Relaxed structures: P63/mmc MnSb(10-10) on P63/mmc Zr(10-11)

4 cells of MnSb(10-10) on 5 of Zr(10-11), with [2-423] along [4-51-3]; the film is strained by +1.6% and −1.9% in the plane and +0.2% along its normal. The learned potential PET-MAD placed the film on the substrate, for up to three pairs of terminations. DFT then relaxed up to 6 Å on each side of the interface, with the rest of the substrate held and the rest of the film rigid, and the same atoms of each slab alone.

The interface (32 Mn, 32 Sb and 50 Zr atoms), relaxed in r2SCAN+rVV10:
114
Lattice="-8.0908 -5.8546 0 8.0908 -5.8546 0 0 0 38.4" pbc="T T F"
Zr -0.006 -10.428 6.811
Zr -4.861 -4.574 6.811
Zr -1.624 -4.574 6.811
Zr 1.612 -4.574 6.811
Zr 4.848 -4.574 6.811
Zr -3.246 -7.198 7.199
Zr -0.01 -7.198 7.199
Zr 3.226 -7.198 7.199
Zr -1.628 -1.343 7.199
Zr 1.608 -1.343 7.199
Zr -1.61 -9.186 9.081
Zr 1.626 -9.186 9.081
Zr -3.228 -3.331 9.081
Zr 0.008 -3.331 9.081
Zr 3.244 -3.331 9.081
Zr -4.856 -6.021 9.572
Zr -1.62 -6.021 9.572
Zr 1.617 -6.021 9.572
Zr 4.853 -6.021 9.572
Zr -0.002 -0.166 9.572
Zr -3.236 -7.857 11.604
Zr 0 -7.857 11.604
Zr 3.236 -7.857 11.604
Zr -1.618 -2.002 11.604
Zr 1.618 -2.002 11.604
Zr -6.473 -4.706 12.014
Zr -3.236 -4.706 12.014
Zr 0 -4.706 12.014
Zr 3.236 -4.706 12.014
Zr 6.473 -4.706 12.014
Zr 0 -0.88 13.675
Zr -4.909 -6.674 13.989
Zr 4.905 -6.675 13.988
Zr -1.736 -6.474 14.061
Zr 1.737 -6.478 14.059
Zr -0.004 -8.768 14.523
Zr -3.326 -9.217 14.577
Zr 3.325 -9.22 14.577
Zr -1.642 -3.513 14.595
Zr 1.639 -3.515 14.592
Zr -6.686 -5.151 15.704
Zr 6.683 -5.154 15.702
Zr -3.757 -5.612 16.526
Zr 3.758 -5.612 16.526
Zr 0 -5.36 16.542
Zr 0.001 -2.018 16.727
Zr -1.989 -8.432 17.49
Zr 1.992 -8.43 17.49
Zr -2.7 -2.718 17.459
Zr 2.702 -2.717 17.455
Sb -6.06 -5.756 18.444
Sb 6.061 -5.755 18.444
Sb -1.96 -5.566 18.665
Sb 1.961 -5.565 18.664
Mn 0 -3.855 19.319
Mn 0.001 -10.038 19.454
Mn 0.001 -7.171 19.559
Mn -3.975 -7.124 19.6
Mn 3.977 -7.122 19.599
Mn -4.112 -4.172 19.61
Mn 4.114 -4.171 19.611
Mn 0 -1.237 19.69
Sb 1.981 -8.59 20.75
Sb -1.979 -8.591 20.75
Sb -2.058 -2.706 20.756
Sb 2.059 -2.706 20.756
Sb -4.043 -5.644 21.949
Sb 0.001 -5.575 21.873
Sb 4.045 -5.643 21.949
Sb 0.001 -11.455 21.951
Mn -2.026 -10.024 23.141
Mn 2.028 -10.023 23.14
Mn -6.072 -7.095 23.131
Mn -2.001 -7.089 23.121
Mn 2.003 -7.09 23.121
Mn 6.073 -7.094 23.131
Mn -2.022 -4.171 23.13
Mn 2.023 -4.17 23.13
Sb -4.045 -8.557 24.329
Sb 0.001 -8.557 24.329
Sb 4.046 -8.557 24.329
Sb 0.001 -2.703 24.329
Sb -6.067 -5.63 25.521
Sb -2.022 -5.63 25.521
Sb 2.023 -5.63 25.521
Sb 6.069 -5.63 25.521
Mn 0.001 -10.021 26.714
Mn -4.045 -7.094 26.714
Mn 0.001 -7.094 26.714
Mn 4.046 -7.094 26.714
Mn -4.045 -4.166 26.714
Mn 0.001 -4.166 26.714
Mn 4.046 -4.166 26.714
Mn 0.001 -1.239 26.714
Sb -2.022 -8.557 27.907
Sb 2.024 -8.557 27.907
Sb -2.022 -2.703 27.907
Sb 2.023 -2.703 27.907
Sb 0.001 -11.485 29.1
Sb -4.045 -5.63 29.1
Sb 0.001 -5.63 29.1
Sb 4.046 -5.63 29.1
Mn -2.022 -10.021 30.293
Mn 2.023 -10.021 30.293
Mn -6.067 -7.094 30.293
Mn -2.022 -7.094 30.293
Mn 2.023 -7.094 30.293
Mn 6.069 -7.094 30.293
Mn -2.022 -4.166 30.293
Mn 2.023 -4.166 30.293
Sb -4.045 -8.557 31.486
Sb 0.001 -8.557 31.486
Sb 4.046 -8.557 31.486
Sb 0.001 -2.703 31.486

The strained slab of P63/mmc MnSb(10-10) alone (32 Mn and 32 Sb atoms), relaxed in r2SCAN+rVV10:
64
Lattice="-8.0908 -5.8546 0 8.0908 -5.8546 0 0 0 26.88" pbc="T T F"
Sb -6.068 -5.99 6.844
Sb -2.023 -5.99 6.844
Sb 2.023 -5.99 6.844
Sb 6.068 -5.99 6.844
Mn 0 -10.443 8.094
Mn -4.045 -7.392 8.095
Mn 0 -7.392 8.095
Mn 4.045 -7.392 8.095
Mn -4.046 -4.588 8.094
Mn 0 -4.588 8.094
Mn 4.045 -4.588 8.094
Mn 0 -1.538 8.095
Sb -2.023 -8.917 9.216
Sb 2.022 -8.917 9.216
Sb -2.023 -3.063 9.216
Sb 2.022 -3.063 9.216
Sb -4.046 -5.99 10.495
Sb 0 -5.99 10.495
Sb 4.045 -5.99 10.495
Sb 0 -0.135 10.495
Mn -2.023 -7.46 11.639
Mn 2.022 -7.46 11.639
Mn -6.068 -4.52 11.639
Mn -2.023 -4.52 11.639
Mn 2.022 -4.52 11.639
Mn 6.068 -4.52 11.639
Mn -2.023 -1.606 11.639
Mn 2.022 -1.606 11.639
Sb 0 -8.917 12.844
Sb -4.046 -3.063 12.844
Sb 0 -3.063 12.844
Sb 4.045 -3.063 12.844
Sb -6.068 -5.99 14.036
Sb -2.023 -5.99 14.036
Sb 2.022 -5.99 14.036
Sb 6.068 -5.99 14.036
Mn 0 -10.381 15.229
Mn -4.046 -7.454 15.229
Mn 0 -7.454 15.229
Mn 4.045 -7.454 15.229
Mn -4.046 -4.526 15.229
Mn 0 -4.526 15.229
Mn 4.045 -4.526 15.229
Mn 0 -1.599 15.229
Sb -2.023 -8.917 16.422
Sb 2.022 -8.917 16.422
Sb -2.023 -3.063 16.422
Sb 2.022 -3.063 16.422
Sb -4.046 -5.99 17.615
Sb 0 -5.99 17.615
Sb 4.045 -5.99 17.615
Sb 0 -0.135 17.615
Mn -2.023 -7.454 18.808
Mn 2.022 -7.454 18.808
Mn -6.068 -4.526 18.808
Mn -2.023 -4.526 18.808
Mn 2.022 -4.526 18.808
Mn 6.068 -4.526 18.808
Mn -2.023 -1.599 18.808
Mn 2.022 -1.599 18.808
Sb 0 -8.917 20.001
Sb -4.046 -3.063 20.001
Sb 0 -3.063 20.001
Sb 4.045 -3.063 20.001
